Relaxed structures from a DFT study of an adlayer of OH on Mo(110)

They can include metastable forms and reference structures, such as a clean host or a free molecule. Learned potentials proposed many of the starting structures, and made any amorphous part.

A slab (HMo64O), relaxed in rev-vdW-DF2 with the first 32 atoms held:
66
Lattice="10.9074 0 0 -3.6358 10.2836 0 0 0 22.5" pbc="T T F"
Mo 0 0 6
Mo 2.727 0 6
Mo 5.454 0 6
Mo 8.181 0 6
Mo -0.909 2.571 6
Mo 1.818 2.571 6
Mo 4.545 2.571 6
Mo 7.272 2.571 6
Mo -1.818 5.142 6
Mo 0.909 5.142 6
Mo 3.636 5.142 6
Mo 6.363 5.142 6
Mo -2.727 7.713 6
Mo 0 7.713 6
Mo 2.727 7.713 6
Mo 5.454 7.713 6
Mo 0.909 1.285 8.226
Mo 3.636 1.285 8.226
Mo 6.363 1.285 8.226
Mo 9.089 1.285 8.226
Mo 0 3.856 8.226
Mo 2.727 3.856 8.226
Mo 5.454 3.856 8.226
Mo 8.181 3.856 8.226
Mo -0.909 6.427 8.226
Mo 1.818 6.427 8.226
Mo 4.545 6.427 8.226
Mo 7.272 6.427 8.226
Mo -1.818 8.998 8.226
Mo 0.909 8.998 8.226
Mo 3.636 8.998 8.226
Mo 6.363 8.998 8.226
Mo 0.903 5.146 10.445
Mo 6.378 5.143 10.448
Mo -0.905 10.269 10.448
Mo 0.003 0 10.464
Mo 8.179 0.001 10.456
Mo -0.907 2.574 10.459
Mo 1.827 2.566 10.476
Mo 4.546 2.57 10.483
Mo 7.274 2.576 10.462
Mo -1.816 5.143 10.461
Mo 3.643 5.135 10.476
Mo -0.001 7.71 10.461
Mo 2.725 7.71 10.459
Mo 5.455 7.71 10.464
Mo 8.179 7.714 10.464
Mo 1.814 10.28 10.462
Mo 6.447 1.226 12.599
Mo 0.895 1.274 12.587
Mo 3.687 1.256 12.647
Mo 9.103 1.284 12.605
Mo 0.016 3.845 12.603
Mo 5.499 3.818 12.647
Mo 2.635 3.921 12.626
Mo 8.134 3.855 12.605
Mo -0.906 6.425 12.586
Mo 1.834 6.416 12.603
Mo 4.55 6.444 12.587
Mo 7.271 6.417 12.604
Mo -1.808 9.003 12.604
Mo 0.895 9.042 12.605
Mo 3.641 8.987 12.605
Mo 6.371 8.992 12.597
O 3.959 2.986 14.03
H 3.892 3.035 15

A slab (HMo64O), relaxed in rev-vdW-DF2 with the first 32 atoms held:
66
Lattice="10.9074 0 0 -3.6358 10.2836 0 0 0 22.5" pbc="T T F"
Mo 0 0 6
Mo 2.727 0 6
Mo 5.454 0 6
Mo 8.181 0 6
Mo -0.909 2.571 6
Mo 1.818 2.571 6
Mo 4.545 2.571 6
Mo 7.272 2.571 6
Mo -1.818 5.142 6
Mo 0.909 5.142 6
Mo 3.636 5.142 6
Mo 6.363 5.142 6
Mo -2.727 7.713 6
Mo 0 7.713 6
Mo 2.727 7.713 6
Mo 5.454 7.713 6
Mo 0.909 1.285 8.226
Mo 3.636 1.285 8.226
Mo 6.363 1.285 8.226
Mo 9.089 1.285 8.226
Mo 0 3.856 8.226
Mo 2.727 3.856 8.226
Mo 5.454 3.856 8.226
Mo 8.181 3.856 8.226
Mo -0.909 6.427 8.226
Mo 1.818 6.427 8.226
Mo 4.545 6.427 8.226
Mo 7.272 6.427 8.226
Mo -1.818 8.998 8.226
Mo 0.909 8.998 8.226
Mo 3.636 8.998 8.226
Mo 6.363 8.998 8.226
Mo 0.016 0.001 10.448
Mo 5.448 0.004 10.445
Mo 3.64 5.127 10.449
Mo 2.729 0.002 10.461
Mo -0.908 2.568 10.463
Mo 1.816 2.573 10.464
Mo 4.544 2.569 10.461
Mo 7.269 2.568 10.459
Mo 0.912 5.142 10.464
Mo 6.359 5.138 10.462
Mo 9.088 5.143 10.455
Mo -2.725 7.718 10.462
Mo 0.002 7.716 10.46
Mo 2.736 7.708 10.476
Mo 5.455 7.712 10.483
Mo 4.552 10.277 10.477
Mo 0.908 1.275 12.604
Mo 3.639 1.283 12.586
Mo 6.379 1.274 12.603
Mo 9.095 1.303 12.587
Mo 0.009 3.85 12.597
Mo 8.186 3.846 12.604
Mo 2.736 3.861 12.604
Mo 5.44 3.901 12.605
Mo -0.896 6.426 12.604
Mo 1.803 6.417 12.587
Mo 4.597 6.398 12.647
Mo 7.356 6.368 12.599
Mo -1.864 8.997 12.605
Mo 0.926 8.987 12.603
Mo 6.408 8.959 12.647
Mo 3.544 9.063 12.626
O 4.867 8.129 14.03
H 4.794 8.179 15.001

A slab (HMo64O), relaxed in rev-vdW-DF2 with the first 32 atoms held:
66
Lattice="10.9074 0 0 -3.6358 10.2836 0 0 0 22.5" pbc="T T F"
Mo 0 0 6
Mo 2.727 0 6
Mo 5.454 0 6
Mo 8.181 0 6
Mo -0.909 2.571 6
Mo 1.818 2.571 6
Mo 4.545 2.571 6
Mo 7.272 2.571 6
Mo -1.818 5.142 6
Mo 0.909 5.142 6
Mo 3.636 5.142 6
Mo 6.363 5.142 6
Mo -2.727 7.713 6
Mo 0 7.713 6
Mo 2.727 7.713 6
Mo 5.454 7.713 6
Mo 0.909 1.285 8.226
Mo 3.636 1.285 8.226
Mo 6.363 1.285 8.226
Mo 9.089 1.285 8.226
Mo 0 3.856 8.226
Mo 2.727 3.856 8.226
Mo 5.454 3.856 8.226
Mo 8.181 3.856 8.226
Mo -0.909 6.427 8.226
Mo 1.818 6.427 8.226
Mo 4.545 6.427 8.226
Mo 7.272 6.427 8.226
Mo -1.818 8.998 8.226
Mo 0.909 8.998 8.226
Mo 3.636 8.998 8.226
Mo 6.363 8.998 8.226
Mo 3.637 5.144 10.444
Mo 0.001 0.001 10.464
Mo 5.452 0.002 10.459
Mo 8.178 0.001 10.463
Mo 1.82 2.573 10.453
Mo 4.52 2.59 10.477
Mo 7.268 2.572 10.46
Mo 9.994 2.572 10.465
Mo -1.816 5.141 10.46
Mo 0.935 5.125 10.476
Mo 6.367 5.14 10.464
Mo -2.724 7.71 10.463
Mo 0.002 7.71 10.46
Mo 2.724 7.716 10.464
Mo 5.453 7.712 10.466
Mo -0.906 10.28 10.465
Mo 0.891 1.26 12.582
Mo 3.619 1.271 12.576
Mo 6.372 1.276 12.596
Mo 9.076 1.288 12.605
Mo -0.007 3.836 12.576
Mo 5.455 3.87 12.577
Mo 8.18 3.856 12.596
Mo -0.921 6.433 12.596
Mo 1.831 6.432 12.577
Mo 7.287 6.425 12.604
Mo 4.561 6.45 12.574
Mo -1.811 8.986 12.605
Mo 0.908 8.997 12.596
Mo 3.628 9.012 12.604
Mo 6.363 8.999 12.597
Mo 2.719 3.846 12.843
O 2.76 3.894 14.766
H 2.292 3.235 15.311

A slab (H3Mo64O3), relaxed in rev-vdW-DF2 with the first 32 atoms held:
70
Lattice="10.9074 0 0 -3.6358 10.2836 0 0 0 22.5" pbc="T T F"
Mo 0 0 6
Mo 2.727 0 6
Mo 5.454 0 6
Mo 8.181 0 6
Mo -0.909 2.571 6
Mo 1.818 2.571 6
Mo 4.545 2.571 6
Mo 7.272 2.571 6
Mo -1.818 5.142 6
Mo 0.909 5.142 6
Mo 3.636 5.142 6
Mo 6.363 5.142 6
Mo -2.727 7.713 6
Mo 0 7.713 6
Mo 2.727 7.713 6
Mo 5.454 7.713 6
Mo 0.909 1.285 8.226
Mo 3.636 1.285 8.226
Mo 6.363 1.285 8.226
Mo 9.089 1.285 8.226
Mo 0 3.856 8.226
Mo 2.727 3.856 8.226
Mo 5.454 3.856 8.226
Mo 8.181 3.856 8.226
Mo -0.909 6.427 8.226
Mo 1.818 6.427 8.226
Mo 4.545 6.427 8.226
Mo 7.272 6.427 8.226
Mo -1.818 8.998 8.226
Mo 0.909 8.998 8.226
Mo 3.636 8.998 8.226
Mo 6.363 8.998 8.226
Mo -1.807 5.145 10.428
Mo 3.649 5.133 10.422
Mo -3.613 10.268 10.42
Mo 1.818 10.272 10.429
Mo 2.726 0.001 10.466
Mo -0.898 2.571 10.479
Mo 1.819 2.575 10.477
Mo 4.555 2.572 10.476
Mo 7.273 2.57 10.471
Mo 0.921 5.134 10.476
Mo 6.365 5.131 10.476
Mo -2.728 7.713 10.466
Mo 0.001 7.712 10.455
Mo 2.738 7.704 10.475
Mo 5.45 7.71 10.477
Mo 4.548 10.273 10.479
Mo 3.716 1.197 12.562
Mo 9.187 1.217 12.56
Mo -0.109 3.909 12.636
Mo -0.882 6.403 12.615
Mo 1.816 6.429 12.576
Mo 7.381 6.381 12.562
Mo -1.861 9.028 12.608
Mo 0.941 8.981 12.615
Mo 3.55 9.083 12.636
Mo 0.949 1.239 12.671
Mo 6.436 1.27 12.667
Mo 2.78 3.848 12.662
Mo 8.22 3.793 12.667
Mo 5.338 3.938 12.653
Mo 4.572 6.38 12.661
Mo 6.42 8.976 12.671
O 1.242 2.968 14.024
O 4.887 8.123 14.024
O 6.667 2.998 14.06
H 1.196 3.004 14.995
H 6.599 3.045 15.03
H 4.838 8.154 14.995

A slab (H3Mo64O3), relaxed in rev-vdW-DF2 with the first 32 atoms held:
70
Lattice="10.9074 0 0 -3.6358 10.2836 0 0 0 22.5" pbc="T T F"
Mo 0 0 6
Mo 2.727 0 6
Mo 5.454 0 6
Mo 8.181 0 6
Mo -0.909 2.571 6
Mo 1.818 2.571 6
Mo 4.545 2.571 6
Mo 7.272 2.571 6
Mo -1.818 5.142 6
Mo 0.909 5.142 6
Mo 3.636 5.142 6
Mo 6.363 5.142 6
Mo -2.727 7.713 6
Mo 0 7.713 6
Mo 2.727 7.713 6
Mo 5.454 7.713 6
Mo 0.909 1.285 8.226
Mo 3.636 1.285 8.226
Mo 6.363 1.285 8.226
Mo 9.089 1.285 8.226
Mo 0 3.856 8.226
Mo 2.727 3.856 8.226
Mo 5.454 3.856 8.226
Mo 8.181 3.856 8.226
Mo -0.909 6.427 8.226
Mo 1.818 6.427 8.226
Mo 4.545 6.427 8.226
Mo 7.272 6.427 8.226
Mo -1.818 8.998 8.226
Mo 0.909 8.998 8.226
Mo 3.636 8.998 8.226
Mo 6.363 8.998 8.226
Mo -0.897 2.561 10.446
Mo 4.549 2.553 10.444
Mo 2.733 7.717 10.439
Mo 2.715 0 10.471
Mo 1.813 2.58 10.454
Mo 7.271 2.57 10.458
Mo -1.804 5.148 10.468
Mo 0.913 5.145 10.47
Mo 3.648 5.141 10.478
Mo 6.364 5.146 10.472
Mo -2.728 7.724 10.454
Mo 0.016 7.701 10.457
Mo 5.449 7.705 10.467
Mo 1.816 10.276 10.459
Mo 4.538 10.276 10.457
Mo 7.27 10.279 10.478
Mo 3.676 1.283 12.598
Mo 6.353 1.323 12.608
Mo 9.029 1.336 12.604
Mo 2.783 3.776 12.58
Mo 8.238 3.799 12.577
Mo 1.859 6.377 12.643
Mo 7.307 6.358 12.639
Mo -1.028 6.484 12.643
Mo 4.429 6.487 12.638
Mo -1.724 8.935 12.629
Mo 0.896 9.024 12.584
Mo 3.689 8.988 12.614
Mo 6.327 9.067 12.624
Mo 0.864 1.343 12.656
Mo 0.072 3.807 12.667
Mo 5.502 3.845 12.656
O 0.302 5.548 14.041
O -3.034 9.873 14.034
O 5.75 5.568 14.052
H 0.244 5.595 15.012
H 5.668 5.609 15.021
H -2.96 9.825 15.004

A slab (H3Mo64O3), relaxed in rev-vdW-DF2 with the first 32 atoms held:
70
Lattice="10.9074 0 0 -3.6358 10.2836 0 0 0 22.5" pbc="T T F"
Mo 0 0 6
Mo 2.727 0 6
Mo 5.454 0 6
Mo 8.181 0 6
Mo -0.909 2.571 6
Mo 1.818 2.571 6
Mo 4.545 2.571 6
Mo 7.272 2.571 6
Mo -1.818 5.142 6
Mo 0.909 5.142 6
Mo 3.636 5.142 6
Mo 6.363 5.142 6
Mo -2.727 7.713 6
Mo 0 7.713 6
Mo 2.727 7.713 6
Mo 5.454 7.713 6
Mo 0.909 1.285 8.226
Mo 3.636 1.285 8.226
Mo 6.363 1.285 8.226
Mo 9.089 1.285 8.226
Mo 0 3.856 8.226
Mo 2.727 3.856 8.226
Mo 5.454 3.856 8.226
Mo 8.181 3.856 8.226
Mo -0.909 6.427 8.226
Mo 1.818 6.427 8.226
Mo 4.545 6.427 8.226
Mo 7.272 6.427 8.226
Mo -1.818 8.998 8.226
Mo 0.909 8.998 8.226
Mo 3.636 8.998 8.226
Mo 6.363 8.998 8.226
Mo 1.814 2.569 10.415
Mo 7.287 2.577 10.415
Mo 0.006 7.693 10.432
Mo 5.455 7.716 10.42
Mo 0 0.001 10.476
Mo 2.732 0.006 10.481
Mo 5.456 0.007 10.473
Mo 8.186 0.01 10.48
Mo -0.9 2.562 10.47
Mo 4.548 2.572 10.483
Mo 0.914 5.127 10.47
Mo 3.636 5.137 10.482
Mo 6.354 5.142 10.476
Mo 9.086 5.137 10.452
Mo 2.73 7.712 10.466
Mo 8.176 7.711 10.465
Mo 3.502 1.333 12.63
Mo 8.962 1.347 12.631
Mo 5.568 3.802 12.608
Mo 8.182 3.843 12.601
Mo 0.052 3.868 12.588
Mo -0.911 6.416 12.617
Mo 1.729 6.533 12.608
Mo 7.27 6.472 12.592
Mo -1.741 8.912 12.579
Mo 3.718 8.877 12.588
Mo 0.949 1.273 12.661
Mo 6.382 1.273 12.666
Mo 2.7 3.834 12.668
Mo 4.531 6.452 12.663
Mo 0.963 8.998 12.663
Mo 6.408 8.959 12.66
O 4.86 0.413 14.045
O 10.316 0.41 14.021
O 4.21 4.742 14.013
H 4.8 0.413 15.016
H 10.275 0.441 14.992
H 4.258 4.74 14.985

A slab (H3Mo64O3), relaxed in rev-vdW-DF2 with the first 32 atoms held:
70
Lattice="10.9074 0 0 -3.6358 10.2836 0 0 0 22.5" pbc="T T F"
Mo 0 0 6
Mo 2.727 0 6
Mo 5.454 0 6
Mo 8.181 0 6
Mo -0.909 2.571 6
Mo 1.818 2.571 6
Mo 4.545 2.571 6
Mo 7.272 2.571 6
Mo -1.818 5.142 6
Mo 0.909 5.142 6
Mo 3.636 5.142 6
Mo 6.363 5.142 6
Mo -2.727 7.713 6
Mo 0 7.713 6
Mo 2.727 7.713 6
Mo 5.454 7.713 6
Mo 0.909 1.285 8.226
Mo 3.636 1.285 8.226
Mo 6.363 1.285 8.226
Mo 9.089 1.285 8.226
Mo 0 3.856 8.226
Mo 2.727 3.856 8.226
Mo 5.454 3.856 8.226
Mo 8.181 3.856 8.226
Mo -0.909 6.427 8.226
Mo 1.818 6.427 8.226
Mo 4.545 6.427 8.226
Mo 7.272 6.427 8.226
Mo -1.818 8.998 8.226
Mo 0.909 8.998 8.226
Mo 3.636 8.998 8.226
Mo 6.363 8.998 8.226
Mo -0.895 2.543 10.445
Mo 1.821 2.576 10.448
Mo 4.528 2.571 10.441
Mo 2.748 7.716 10.442
Mo 8.174 7.725 10.433
Mo 0.002 0.001 10.474
Mo 2.727 0.004 10.461
Mo 5.454 0.003 10.458
Mo 7.26 2.581 10.46
Mo 0.907 5.136 10.476
Mo 3.635 5.147 10.465
Mo 6.365 5.142 10.475
Mo 9.087 5.136 10.479
Mo 0.001 7.707 10.473
Mo 5.47 7.702 10.457
Mo 4.553 10.282 10.47
Mo 0.931 1.309 12.642
Mo 3.604 1.278 12.612
Mo 6.371 1.256 12.592
Mo 8.999 1.336 12.629
Mo 2.85 3.799 12.61
Mo 8.27 3.768 12.614
Mo 0.029 3.86 12.644
Mo 5.433 3.886 12.64
Mo -0.978 6.495 12.613
Mo 4.423 6.478 12.616
Mo -1.739 8.936 12.613
Mo 6.438 8.927 12.638
Mo 0.921 9.013 12.593
Mo 3.606 8.999 12.595
Mo 1.858 6.396 12.655
Mo 7.243 6.477 12.663
O 10.328 0.396 14.021
O 6.949 4.733 14.023
O 0.354 5.57 14.036
H 10.259 0.453 14.99
H 6.971 4.665 14.993
H 0.311 5.638 15.006

A slab (H6Mo64O6), relaxed in rev-vdW-DF2 with the first 32 atoms held:
76
Lattice="10.9074 0 0 -3.6358 10.2836 0 0 0 22.5" pbc="T T F"
Mo 0 0 6
Mo 2.727 0 6
Mo 5.454 0 6
Mo 8.181 0 6
Mo -0.909 2.571 6
Mo 1.818 2.571 6
Mo 4.545 2.571 6
Mo 7.272 2.571 6
Mo -1.818 5.142 6
Mo 0.909 5.142 6
Mo 3.636 5.142 6
Mo 6.363 5.142 6
Mo -2.727 7.713 6
Mo 0 7.713 6
Mo 2.727 7.713 6
Mo 5.454 7.713 6
Mo 0.909 1.285 8.226
Mo 3.636 1.285 8.226
Mo 6.363 1.285 8.226
Mo 9.089 1.285 8.226
Mo 0 3.856 8.226
Mo 2.727 3.856 8.226
Mo 5.454 3.856 8.226
Mo 8.181 3.856 8.226
Mo -0.909 6.427 8.226
Mo 1.818 6.427 8.226
Mo 4.545 6.427 8.226
Mo 7.272 6.427 8.226
Mo -1.818 8.998 8.226
Mo 0.909 8.998 8.226
Mo 3.636 8.998 8.226
Mo 6.363 8.998 8.226
Mo 0.002 0.004 10.45
Mo -0.909 2.571 10.419
Mo 4.545 2.571 10.389
Mo 9.088 5.138 10.45
Mo 2.727 7.713 10.438
Mo 2.743 0.001 10.463
Mo 5.46 0.012 10.45
Mo 1.824 2.58 10.463
Mo 7.266 2.562 10.463
Mo 3.63 5.13 10.45
Mo 6.346 5.141 10.463
Mo 0.911 5.159 10.488
Mo -2.727 7.713 10.462
Mo 0.015 7.722 10.503
Mo 5.439 7.704 10.503
Mo 4.542 10.266 10.488
Mo 0.786 1.327 12.587
Mo 3.604 1.287 12.631
Mo 9.111 1.274 12.647
Mo 6.284 1.402 12.589
Mo 2.806 3.74 12.59
Mo 8.304 3.815 12.587
Mo -0.022 3.868 12.648
Mo 5.486 3.855 12.631
Mo -1.045 6.502 12.645
Mo 6.499 8.923 12.645
Mo 7.379 6.28 12.656
Mo 1.905 6.382 12.706
Mo 4.45 6.511 12.702
Mo 1.004 8.914 12.702
Mo 3.549 9.044 12.706
Mo -1.925 9.145 12.656
O 7.59 0.525 14.053
O 1.5 4.617 14.053
O 5.801 5.513 14.059
O 0.485 7.225 14.073
O 4.969 8.2 14.074
O -0.347 9.913 14.059
H 7.461 0.703 15
H 1.629 4.439 15
H 5.752 5.468 15.029
H 0.549 7.164 15.043
H 4.904 8.262 15.043
H -0.298 9.959 15.03

A slab (H6Mo64O6), relaxed in rev-vdW-DF2 with the first 32 atoms held:
76
Lattice="10.9074 0 0 -3.6358 10.2836 0 0 0 22.5" pbc="T T F"
Mo 0 0 6
Mo 2.727 0 6
Mo 5.454 0 6
Mo 8.181 0 6
Mo -0.909 2.571 6
Mo 1.818 2.571 6
Mo 4.545 2.571 6
Mo 7.272 2.571 6
Mo -1.818 5.142 6
Mo 0.909 5.142 6
Mo 3.636 5.142 6
Mo 6.363 5.142 6
Mo -2.727 7.713 6
Mo 0 7.713 6
Mo 2.727 7.713 6
Mo 5.454 7.713 6
Mo 0.909 1.285 8.226
Mo 3.636 1.285 8.226
Mo 6.363 1.285 8.226
Mo 9.089 1.285 8.226
Mo 0 3.856 8.226
Mo 2.727 3.856 8.226
Mo 5.454 3.856 8.226
Mo 8.181 3.856 8.226
Mo -0.909 6.427 8.226
Mo 1.818 6.427 8.226
Mo 4.545 6.427 8.226
Mo 7.272 6.427 8.226
Mo -1.818 8.998 8.226
Mo 0.909 8.998 8.226
Mo 3.636 8.998 8.226
Mo 6.363 8.998 8.226
Mo 4.538 2.559 10.447
Mo 7.289 2.588 10.443
Mo 2.721 7.701 10.446
Mo 5.471 7.729 10.442
Mo 8.181 0.004 10.467
Mo 10.899 0.008 10.458
Mo -0.899 2.568 10.463
Mo 1.818 2.565 10.463
Mo 0.918 5.118 10.475
Mo 3.647 5.127 10.475
Mo 6.363 5.146 10.467
Mo 9.081 5.15 10.457
Mo -2.717 7.71 10.464
Mo 0 7.707 10.463
Mo -0.9 10.259 10.476
Mo 1.829 10.27 10.475
Mo 1.008 1.275 12.637
Mo 3.624 1.324 12.6
Mo 6.317 1.277 12.622
Mo 8.968 1.28 12.635
Mo 5.517 3.824 12.628
Mo 8.291 3.765 12.648
Mo -0.097 3.962 12.636
Mo -0.808 6.417 12.638
Mo 4.499 6.419 12.623
Mo 7.149 6.42 12.634
Mo 1.805 6.466 12.601
Mo 6.473 8.908 12.648
Mo 3.701 8.964 12.627
Mo -1.915 9.103 12.635
Mo 2.867 3.765 12.73
Mo 1.046 8.906 12.729
O 4.872 0.415 14.083
O 1.185 3.033 14.056
O 7.003 4.685 14.078
O 3.053 5.559 14.084
O -0.634 8.175 14.057
O 5.184 9.828 14.078
H 4.762 0.566 15.038
H 1.082 3.048 15.024
H 7.126 4.598 15.039
H 2.942 5.712 15.039
H -0.738 8.193 15.024
H 5.309 9.738 15.039

A slab (H6Mo64O6), relaxed in rev-vdW-DF2 with the first 32 atoms held:
76
Lattice="10.9074 0 0 -3.6358 10.2836 0 0 0 22.5" pbc="T T F"
Mo 0 0 6
Mo 2.727 0 6
Mo 5.454 0 6
Mo 8.181 0 6
Mo -0.909 2.571 6
Mo 1.818 2.571 6
Mo 4.545 2.571 6
Mo 7.272 2.571 6
Mo -1.818 5.142 6
Mo 0.909 5.142 6
Mo 3.636 5.142 6
Mo 6.363 5.142 6
Mo -2.727 7.713 6
Mo 0 7.713 6
Mo 2.727 7.713 6
Mo 5.454 7.713 6
Mo 0.909 1.285 8.226
Mo 3.636 1.285 8.226
Mo 6.363 1.285 8.226
Mo 9.089 1.285 8.226
Mo 0 3.856 8.226
Mo 2.727 3.856 8.226
Mo 5.454 3.856 8.226
Mo 8.181 3.856 8.226
Mo -0.909 6.427 8.226
Mo 1.818 6.427 8.226
Mo 4.545 6.427 8.226
Mo 7.272 6.427 8.226
Mo -1.818 8.998 8.226
Mo 0.909 8.998 8.226
Mo 3.636 8.998 8.226
Mo 6.363 8.998 8.226
Mo 0 0 10.448
Mo 5.454 0 10.445
Mo 4.556 2.57 10.412
Mo 9.993 2.576 10.438
Mo -2.721 7.708 10.438
Mo 2.715 7.714 10.412
Mo 2.747 0.004 10.464
Mo 1.825 2.584 10.464
Mo 7.259 2.563 10.502
Mo -1.818 5.142 10.459
Mo 3.636 5.142 10.455
Mo 6.364 5.129 10.485
Mo 0.907 5.155 10.485
Mo 0.013 7.72 10.502
Mo 5.447 7.7 10.464
Mo 4.524 10.28 10.464
Mo 9.168 1.175 12.641
Mo 0.797 1.327 12.584
Mo 3.617 1.284 12.641
Mo 2.824 3.741 12.612
Mo 4.448 6.543 12.612
Mo 3.655 9 12.641
Mo 6.475 8.957 12.584
Mo -1.896 9.109 12.641
Mo 6.298 1.353 12.671
Mo 8.317 3.768 12.654
Mo -0.071 3.905 12.652
Mo 5.38 3.891 12.685
Mo 1.892 6.393 12.685
Mo 7.342 6.378 12.652
Mo -1.045 6.515 12.654
Mo 0.974 8.931 12.672
O 1.504 4.626 14.043
O 5.767 5.657 14.043
O 7.648 0.379 14.052
O 6.754 3.04 14.08
O 0.517 7.244 14.079
O -0.376 9.905 14.052
H 7.603 0.374 15.024
H 6.634 3.119 15.043
H 1.639 4.467 14.994
H 5.632 5.816 14.994
H 0.638 7.163 15.042
H -0.33 9.909 15.024

A slab (H6Mo64O6), relaxed in rev-vdW-DF2 with the first 32 atoms held:
76
Lattice="10.9074 0 0 -3.6358 10.2836 0 0 0 22.5" pbc="T T F"
Mo 0 0 6
Mo 2.727 0 6
Mo 5.454 0 6
Mo 8.181 0 6
Mo -0.909 2.571 6
Mo 1.818 2.571 6
Mo 4.545 2.571 6
Mo 7.272 2.571 6
Mo -1.818 5.142 6
Mo 0.909 5.142 6
Mo 3.636 5.142 6
Mo 6.363 5.142 6
Mo -2.727 7.713 6
Mo 0 7.713 6
Mo 2.727 7.713 6
Mo 5.454 7.713 6
Mo 0.909 1.285 8.226
Mo 3.636 1.285 8.226
Mo 6.363 1.285 8.226
Mo 9.089 1.285 8.226
Mo 0 3.856 8.226
Mo 2.727 3.856 8.226
Mo 5.454 3.856 8.226
Mo 8.181 3.856 8.226
Mo -0.909 6.427 8.226
Mo 1.818 6.427 8.226
Mo 4.545 6.427 8.226
Mo 7.272 6.427 8.226
Mo -1.818 8.998 8.226
Mo 0.909 8.998 8.226
Mo 3.636 8.998 8.226
Mo 6.363 8.998 8.226
Mo 1.795 2.578 10.442
Mo 7.252 2.575 10.398
Mo -0.023 7.707 10.412
Mo 2.697 7.718 10.45
Mo 5.424 7.733 10.432
Mo 0.003 0.001 10.479
Mo 4.542 2.576 10.462
Mo 9.987 2.573 10.453
Mo 0.899 5.133 10.503
Mo 3.62 5.147 10.491
Mo 6.353 5.142 10.455
Mo 9.092 5.13 10.461
Mo 8.162 7.737 10.464
Mo -0.91 10.281 10.474
Mo 1.831 10.266 10.475
Mo 4.542 10.261 10.504
Mo 9.04 1.428 12.513
Mo 3.558 1.381 12.559
Mo 5.585 3.804 12.624
Mo -1.059 6.505 12.644
Mo 1.66 6.521 12.618
Mo 4.469 6.469 12.615
Mo 7.167 6.517 12.55
Mo -1.711 8.95 12.632
Mo 0.839 1.342 12.683
Mo 6.309 1.353 12.651
Mo 0.092 3.778 12.736
Mo 2.772 3.821 12.702
Mo 8.148 3.941 12.656
Mo 0.906 8.987 12.675
Mo 3.713 8.957 12.729
Mo 6.342 8.964 12.766
O 4.312 4.772 14.041
O -1.289 4.766 14.063
O 1.508 4.853 14.076
O -3.023 9.879 14.05
O 2.313 9.931 14.069
O 5.047 9.171 14.433
H 4.999 10.097 14.764
H -1.339 4.718 15.034
H 4.505 4.694 14.992
H 1.594 4.786 15.044
H -2.978 9.789 15.019
H 2.376 9.83 15.035

A slab (H9Mo64O9), relaxed in rev-vdW-DF2 with the first 32 atoms held:
82
Lattice="10.9074 0 0 -3.6358 10.2836 0 0 0 22.5" pbc="T T F"
Mo 0 0 6
Mo 2.727 0 6
Mo 5.454 0 6
Mo 8.181 0 6
Mo -0.909 2.571 6
Mo 1.818 2.571 6
Mo 4.545 2.571 6
Mo 7.272 2.571 6
Mo -1.818 5.142 6
Mo 0.909 5.142 6
Mo 3.636 5.142 6
Mo 6.363 5.142 6
Mo -2.727 7.713 6
Mo 0 7.713 6
Mo 2.727 7.713 6
Mo 5.454 7.713 6
Mo 0.909 1.285 8.226
Mo 3.636 1.285 8.226
Mo 6.363 1.285 8.226
Mo 9.089 1.285 8.226
Mo 0 3.856 8.226
Mo 2.727 3.856 8.226
Mo 5.454 3.856 8.226
Mo 8.181 3.856 8.226
Mo -0.909 6.427 8.226
Mo 1.818 6.427 8.226
Mo 4.545 6.427 8.226
Mo 7.272 6.427 8.226
Mo -1.818 8.998 8.226
Mo 0.909 8.998 8.226
Mo 3.636 8.998 8.226
Mo 6.363 8.998 8.226
Mo 5.453 -0.001 10.449
Mo 4.543 2.566 10.432
Mo 3.633 5.138 10.44
Mo 2.72 7.707 10.447
Mo 8.166 7.707 10.433
Mo -3.629 10.281 10.433
Mo 1.811 2.578 10.46
Mo 7.259 2.575 10.492
Mo 9.979 2.573 10.475
Mo -1.804 5.128 10.472
Mo 0.907 5.136 10.487
Mo 6.357 5.133 10.461
Mo -0.003 7.717 10.465
Mo 5.441 7.717 10.47
Mo -0.914 10.279 10.469
Mo 4.533 10.279 10.468
Mo 0.886 1.289 12.632
Mo 3.644 1.341 12.611
Mo 6.32 1.264 12.636
Mo 9.118 1.261 12.563
Mo 5.445 3.833 12.635
Mo 2.731 3.893 12.608
Mo 4.521 6.397 12.619
Mo 7.3 6.433 12.615
Mo -0.933 6.468 12.566
Mo 1.829 6.47 12.627
Mo -1.839 8.965 12.623
Mo 0.937 9.047 12.624
Mo 3.599 8.962 12.641
Mo 6.366 9.055 12.611
Mo 0.025 3.706 12.768
Mo 8.138 4.029 12.771
O 7.755 1.403 14.228
O 2.284 1.262 14.29
O 1.516 3.861 14.345
O 0.407 6.39 14.284
O 5.906 6.518 14.272
O -0.438 9.001 14.286
O 4.992 9.05 14.297
O -1.362 3.858 14.355
O 6.659 3.929 14.366
H 5.723 7.362 14.75
H 2.133 2.099 14.79
H 7.629 2.218 14.765
H 1.34 4.689 14.845
H 6.451 4.787 14.811
H 0.251 7.242 14.756
H -0.616 9.842 14.771
H 4.836 9.894 14.777
H -1.266 4.655 14.914
